Relaxed structures: R3m Sb2TeSe2(0001) on F-43m InP(111)A

4 cells of Sb2TeSe2(0001) on 4 of InP(111)A, with [11-20] along [10-1]; the film is strained by +1.2% and +1.2% in the plane and −1.0% along its normal. The learned potential PET-MAD placed the film on the substrate, for up to three pairs of terminations. DFT then relaxed up to 6 Å on each side of the interface, with the rest of the substrate held and the rest of the film rigid, and the same atoms of each slab alone.

The interface (28 In, 28 P, 24 Sb, 24 Se and 12 Te atoms), relaxed in r2SCAN+rVV10:
116
Lattice="8.3241 0 0 4.162 7.2089 0 0 0 64.8" pbc="T T F"
In 2.091 1.188 6.616
P 10.403 6.005 7.694
P 4.055 2.339 7.911
P 8.444 2.329 7.903
P 6.247 6.135 7.915
In 6.249 3.601 8.428
In 10.407 3.769 8.837
In 8.472 7.127 8.842
In 12.339 7.119 8.838
P 6.243 3.603 11.122
P 2.084 3.61 11.367
P 4.159 7.205 11.366
P 8.328 7.207 11.368
In 2.081 1.202 12.136
In 6.243 1.202 12.136
In 4.162 4.806 12.136
In 8.324 4.806 12.136
P 2.081 1.202 14.684
P 6.243 1.202 14.684
P 4.162 4.806 14.684
P 8.324 4.806 14.684
In 4.162 2.403 15.534
In 8.324 2.403 15.534
In 6.243 6.007 15.534
In 10.405 6.007 15.534
P 4.162 2.403 18.083
P 8.324 2.403 18.083
P 6.243 6.007 18.083
P 10.405 6.007 18.083
In 0 0 18.932
In 4.162 0 18.932
In 2.081 3.604 18.932
In 6.243 3.604 18.932
P 0 0 21.481
P 4.162 0 21.481
P 2.081 3.604 21.481
P 6.243 3.604 21.481
In 2.081 1.202 22.33
In 6.243 1.202 22.33
In 4.162 4.806 22.33
In 8.324 4.806 22.33
P 2.07 1.196 24.871
P 6.249 1.201 24.87
P 4.164 4.812 24.87
P 8.331 4.811 24.901
In 4.157 2.4 25.681
In 8.321 2.387 25.773
In 6.226 6.014 25.773
In 10.429 6.022 25.778
P 8.31 2.112 28.346
P 4.146 2.395 28.267
P 5.984 6.141 28.346
P 10.687 6.171 28.352
In 6.371 3.679 28.523
In 10.248 3.7 28.523
In 8.327 7.028 28.522
Te 4.172 7.192 31.585
Te 2.1 3.582 31.713
Te 6.247 3.584 31.716
Te 8.334 7.202 31.714
Sb 8.328 2.339 33.42
Sb 6.209 6.008 33.419
Sb 10.444 6.006 33.415
Sb 4.165 2.381 33.508
Se 2.085 1.181 35.245
Se 6.243 1.182 35.248
Se 4.164 4.782 35.248
Se 8.324 4.782 35.269
Sb 2.072 3.576 37.07
Sb 6.234 3.576 37.07
Sb 4.153 7.181 37.07
Sb 8.316 7.181 37.07
Se 4.154 2.375 38.555
Se 8.316 2.375 38.555
Se 6.235 5.979 38.555
Se 10.397 5.979 38.555
Te 2.073 1.173 41.525
Te 6.235 1.173 41.525
Te 4.154 4.778 41.525
Te 8.316 4.778 41.525
Sb 2.072 3.576 43.275
Sb 6.234 3.576 43.275
Sb 4.153 7.181 43.275
Sb 8.316 7.181 43.275
Se 4.154 2.375 45.101
Se 8.316 2.375 45.101
Se 6.235 5.979 45.101
Se 10.397 5.979 45.101
Sb 2.072 1.173 46.887
Sb 6.234 1.173 46.887
Sb 4.154 4.778 46.887
Sb 8.316 4.778 46.887
Se 2.073 3.576 48.373
Se 6.235 3.576 48.373
Se 4.154 7.181 48.373
Se 8.316 7.181 48.373
Te 4.154 2.375 51.343
Te 8.316 2.375 51.343
Te 6.235 5.979 51.343
Te 10.397 5.979 51.343
Sb 2.072 1.173 53.092
Sb 6.234 1.173 53.092
Sb 4.153 4.778 53.092
Sb 8.316 4.778 53.092
Se 2.079 3.579 54.915
Se 6.241 3.579 54.915
Se 4.16 7.183 54.915
Se 8.322 7.183 54.915
Sb 4.156 2.374 56.726
Sb 8.318 2.374 56.726
Sb 6.237 5.979 56.726
Sb 10.399 5.979 56.726
Se 2.079 1.173 58.196
Se 6.241 1.173 58.196
Se 4.159 4.778 58.196
Se 8.321 4.778 58.196

The strained slab of R3m Sb2TeSe2(0001) alone (24 Sb, 24 Se and 12 Te atoms), relaxed in r2SCAN+rVV10:
60
Lattice="8.3241 0 0 4.162 7.2089 0 0 0 40.32" pbc="T T F"
Te 2.091 3.582 6.901
Te 6.253 3.582 6.901
Te 4.172 7.186 6.902
Te 8.334 7.186 6.903
Sb 4.16 2.375 8.653
Sb 8.321 2.374 8.653
Sb 6.239 5.977 8.654
Sb 10.403 5.978 8.654
Se 2.085 1.174 10.463
Se 6.247 1.174 10.464
Se 4.165 4.778 10.465
Se 8.327 4.778 10.464
Sb 2.075 3.571 12.277
Sb 6.237 3.571 12.277
Sb 4.157 7.175 12.277
Sb 8.319 7.175 12.277
Se 4.157 2.369 13.762
Se 8.319 2.369 13.762
Se 6.238 5.973 13.762
Se 10.4 5.973 13.762
Te 2.076 1.168 16.732
Te 6.238 1.168 16.732
Te 4.157 4.772 16.732
Te 8.319 4.772 16.732
Sb 2.075 3.571 18.481
Sb 6.237 3.571 18.481
Sb 4.156 7.175 18.481
Sb 8.318 7.175 18.481
Se 4.157 2.369 20.308
Se 8.319 2.369 20.308
Se 6.238 5.974 20.308
Se 10.4 5.974 20.308
Sb 2.075 1.168 22.094
Sb 6.237 1.168 22.094
Sb 4.157 4.772 22.094
Sb 8.319 4.772 22.094
Se 2.076 3.571 23.579
Se 6.238 3.571 23.579
Se 4.157 7.175 23.579
Se 8.319 7.175 23.579
Te 4.157 2.369 26.549
Te 8.319 2.369 26.549
Te 6.238 5.973 26.549
Te 10.4 5.973 26.549
Sb 2.075 1.167 28.299
Sb 6.237 1.167 28.299
Sb 4.156 4.772 28.299
Sb 8.318 4.772 28.299
Se 2.082 3.573 30.121
Se 6.244 3.573 30.121
Se 4.163 7.177 30.121
Se 8.325 7.177 30.121
Sb 4.159 2.368 31.933
Sb 8.321 2.368 31.933
Sb 6.24 5.973 31.933
Sb 10.402 5.973 31.933
Se 2.082 1.167 33.403
Se 6.243 1.167 33.403
Se 4.162 4.772 33.403
Se 8.325 4.772 33.403

The interface (28 In, 28 P, 24 Sb, 24 Se and 12 Te atoms), relaxed in r2SCAN+rVV10:
116
Lattice="8.3241 0 0 4.162 7.2089 0 0 0 64.8" pbc="T T F"
P 4.209 2.432 6.873
P 8.28 2.431 6.87
P 6.242 5.951 6.87
In 6.245 3.604 7.946
In 0.385 0.223 7.971
In 3.786 0.215 7.963
In 2.081 3.165 7.97
P 6.245 3.603 10.507
P 10.407 3.626 10.48
P 8.344 7.197 10.479
P 12.468 7.197 10.481
In 2.082 1.201 11.346
In 6.243 1.217 11.331
In 4.178 4.798 11.33
In 8.311 4.798 11.33
P 2.081 1.202 13.886
P 6.243 1.202 13.886
P 4.162 4.806 13.886
P 8.324 4.806 13.886
In 4.162 2.403 14.736
In 8.324 2.403 14.736
In 6.243 6.007 14.736
In 10.405 6.007 14.736
P 4.162 2.403 17.285
P 8.324 2.403 17.285
P 6.243 6.007 17.285
P 10.405 6.007 17.285
In 0 0 18.134
In 4.162 0 18.134
In 2.081 3.604 18.134
In 6.243 3.604 18.134
P 0 0 20.683
P 4.162 0 20.683
P 2.081 3.604 20.683
P 6.243 3.604 20.683
In 2.081 1.202 21.532
In 6.243 1.202 21.532
In 4.162 4.806 21.532
In 8.324 4.806 21.532
P 2.081 1.202 24.081
P 6.243 1.202 24.081
P 4.162 4.806 24.081
P 8.324 4.806 24.081
In 4.16 2.381 24.859
In 6.242 6.018 24.925
In 10.405 6.017 24.917
In 8.323 2.404 25.008
P 4.167 2.273 27.371
P 6.258 6.135 27.471
P 10.388 6.118 27.457
P 8.327 2.499 27.664
In 2.22 3.711 28.168
In 6.113 3.718 28.16
In 8.31 0.039 28.384
In 8.334 7.202 28.639
Te 4.164 4.05 30.397
Te 8.281 5.403 30.94
P 4.116 6.418 30.959
Te 6.217 1.724 31.537
Te 2.033 1.69 31.572
Sb 10.452 6.347 32.69
Sb 5.964 6.433 32.969
Sb 8.286 2.965 33.215
Sb 4.099 2.715 33.478
Se 4.1 0.366 34.804
Se 8.321 0.169 34.88
Se 6.202 3.833 35.143
Se 10.387 3.826 35.161
Sb 2.038 1.463 36.827
Sb 6.2 1.463 36.827
Sb 4.119 5.067 36.827
Sb 8.281 5.067 36.827
Se 4.12 2.664 38.312
Se 8.282 2.664 38.312
Se 6.201 6.269 38.312
Se 10.363 6.269 38.312
Te 4.12 0.261 41.282
Te 8.282 0.261 41.282
Te 6.201 3.866 41.282
Te 10.363 3.866 41.282
Sb 2.038 1.463 43.031
Sb 6.2 1.463 43.031
Sb 4.119 5.067 43.031
Sb 8.281 5.067 43.031
Se 4.12 2.664 44.858
Se 8.282 2.664 44.858
Se 6.201 6.269 44.858
Se 10.363 6.269 44.858
Sb 4.119 0.261 46.644
Sb 8.281 0.261 46.644
Sb 6.2 3.866 46.644
Sb 10.362 3.866 46.644
Se 2.039 1.463 48.129
Se 6.201 1.463 48.129
Se 4.12 5.067 48.129
Se 8.282 5.067 48.129
Te 4.12 2.664 51.099
Te 8.282 2.664 51.099
Te 6.201 6.269 51.099
Te 10.363 6.269 51.099
Sb 4.119 0.261 52.849
Sb 8.281 0.261 52.849
Sb 6.2 3.866 52.849
Sb 10.362 3.866 52.849
Se 2.045 1.46 54.672
Se 6.207 1.46 54.672
Se 4.125 5.065 54.672
Se 8.288 5.065 54.672
Sb 4.121 2.665 56.483
Sb 8.284 2.665 56.483
Sb 6.203 6.269 56.483
Sb 10.365 6.269 56.483
Se 4.125 0.262 57.953
Se 8.287 0.262 57.953
Se 6.206 3.866 57.953
Se 10.368 3.866 57.953
